Relaxed surfaces of NaCuS2 (Cccm)

Miller indices refer to the conventional cell with roughly a = 9.2 Å, b = 5.6 Å, c = 5.5 Å. A slab's termination, or an adsorbate's site, needn't be the most stable one. Unless it was free, the lattice is the bulk crystal's, which may come from another functional.

A (110) slab (12 Cu, 12 Na and 24 S atoms), relaxed in r2SCAN:
48
Lattice="7.7254 0 0 0.306 7.7193 0 0 0 29.0416" pbc="T T F"
Na 1.067 2.909 7.455
S 6.419 1.631 7.989
S 2.438 5.23 7.989
Na 4.497 3.54 8.418
Na 0.606 7.226 8.418
S 2.722 1.187 9.202
S 6.777 5.005 9.338
Cu 5.224 0.775 9.707
Cu 3.341 6.39 9.707
Cu 7.057 2.655 9.926
Cu 1.389 4.633 9.926
S 5.479 6.356 10.416
S 1.541 2.415 10.509
S 5.798 1.972 11.721
S 2.122 5.864 11.721
Na 3.203 0.686 12.058
Na 7.079 4.692 12.157
S 4.477 3.419 12.626
S 0.728 7.241 12.626
S 1.046 2.93 13.905
S 5.089 6.762 13.949
Cu 1.225 0.652 14.474
Na 6.134 1.657 14.521
Cu 3.315 2.661 14.474
Na 2.423 5.515 14.521
Cu 5.241 4.512 14.567
Cu 7.331 6.52 14.567
S 3.468 0.411 15.093
S 7.51 4.243 15.137
S 4.08 3.754 16.415
S 0.409 7.651 16.415
Na 1.478 2.481 16.885
Na 5.354 6.486 16.984
S 6.435 1.309 17.321
S 2.759 5.201 17.321
S 7.015 4.758 18.532
S 3.078 0.817 18.626
Cu 7.168 2.54 19.115
Cu 1.5 4.517 19.115
Cu 5.216 0.783 19.334
Cu 3.333 6.398 19.334
S 1.779 2.167 19.703
S 5.835 5.986 19.84
Na 4.06 3.633 20.624
Na 0.531 7.666 20.624
S 6.119 1.943 21.053
S 2.138 5.542 21.053
Na 7.49 4.264 21.587

A (110) slab (6 Cu, 6 Na and 12 S atoms), relaxed in r2SCAN with the first 10 atoms held:
24
Lattice="5.3534 0 0 0 5.5698 0 0 0 28.5382" pbc="T T F"
S 2.608 0 11.647
Na 1.623 2.785 12.151
S 0.637 0 12.654
S 3.959 2.785 13.882
Na 3.056 0 14.521
Cu 0.379 1.392 14.521
Cu 0.379 4.177 14.521
S 2.152 2.785 15.159
S 0.121 0 16.388
Na 4.489 2.785 16.891
Na 4.022 2.785 7.464
S 3.331 0 7.915
Na 0.562 0 8.841
S 1.097 2.785 9.17
Cu 3.035 1.324 9.807
Cu 3.035 4.246 9.807
S 4.662 2.785 10.435
S 3.568 0 17.383
S 1.387 2.785 18.612
Cu 3.153 1.467 19.263
Cu 3.153 4.102 19.263
S 5.018 2.785 19.828
S 2.769 0 20.903
Na 0.109 0 21.013

A (311) slab (10 Cu, 10 Na and 20 S atoms), relaxed in r2SCAN:
40
Lattice="7.7254 0 0 2.0295 7.5889 0 0 0 25.6694" pbc="T T F"
S 2.837 0.216 7.011
Na 6.269 5.407 7.392
Cu 0.791 0.584 7.62
Cu 2.505 2.286 7.624
Na 5.343 1.352 7.811
S 4.099 3.774 7.77
S 7.994 2.797 7.992
S 9.028 6.656 8.122
Na 2.181 4.548 9.685
Cu 4.955 3.758 9.862
S 7.217 3.221 9.961
S 8.135 7.127 10.015
Na 1.22 0.922 10.433
S 4.639 5.972 10.653
Cu 6.852 5.368 10.782
S 3.645 2.169 10.998
Cu 9.076 6.721 12.122
S 3.548 6.239 12.51
S 2.537 2.517 12.801
Na 5.162 3.74 12.835
Na 6.177 7.535 12.835
S 7.786 4.964 12.868
S 6.776 1.242 13.16
Cu 1.247 0.76 13.547
S 6.679 5.312 14.671
Cu 3.472 2.113 14.887
S 5.685 1.508 15.017
Na 9.104 6.559 15.237
S 2.189 0.354 15.654
S 3.107 4.26 15.709
Cu 5.369 3.723 15.807
Na 8.142 2.933 15.984
S 1.296 0.825 17.547
S 2.33 4.684 17.678
S 6.225 3.707 17.9
Na 4.98 6.129 17.858
Cu 7.818 5.195 18.046
Cu 9.532 6.897 18.049
Na 4.054 2.074 18.277
S 7.487 7.265 18.659

A (201) slab (12 Cu, 12 Na and 24 S atoms), relaxed in r2SCAN with the first 18 atoms held:
48
Lattice="7.7254 0 0 -3.753 10.3427 0 0 0 25.4343" pbc="T T F"
Na 3.154 0.272 10.948
Na 5.14 5.444 10.948
Cu 1.288 2.472 11.833
S 3.521 3.183 11.8
Cu 3.274 7.644 11.833
S -2.218 8.354 11.8
S 0.105 4.495 11.865
S 2.091 9.666 11.865
Na 6.155 2.087 12.717
Na 0.416 7.258 12.717
S 1.063 0.99 13.634
Cu 3.296 1.701 13.602
S -1.26 4.85 13.569
S 3.05 6.162 13.634
Cu -2.443 6.872 13.602
S 0.726 10.021 13.569
Na 1.43 3.901 14.486
Na 3.417 9.073 14.486
Na 0.744 6.387 7.588
S 1.376 8.986 7.845
S -0.428 3.989 7.901
S 3.715 5.936 8.328
S 1.721 0.763 8.379
Cu 5.27 4.373 8.511
Na 4.025 8.832 8.51
Cu -0.584 9.483 8.532
Na 2.224 3.461 8.734
Cu -0.597 3.115 9.964
Cu 1.39 8.328 10.015
S 0.515 1.114 10.116
S 4.788 2.676 10.098
S 2.526 6.284 10.1
S -0.961 7.841 10.119
S -0.204 1.498 15.336
S 4.069 3.059 15.319
S 1.793 6.675 15.315
S -1.695 8.233 15.334
Cu -0.559 6.188 15.42
Cu 5.181 1.058 15.471
Na 2.361 0.712 16.7
Cu 1.416 5.033 16.902
Na 4.532 5.684 16.925
Cu 3.287 10.143 16.924
S 2.863 3.411 17.055
S -2.884 8.58 17.106
S 5.012 0.184 17.533
S -0.545 5.53 17.589
Na 0.087 8.129 17.846
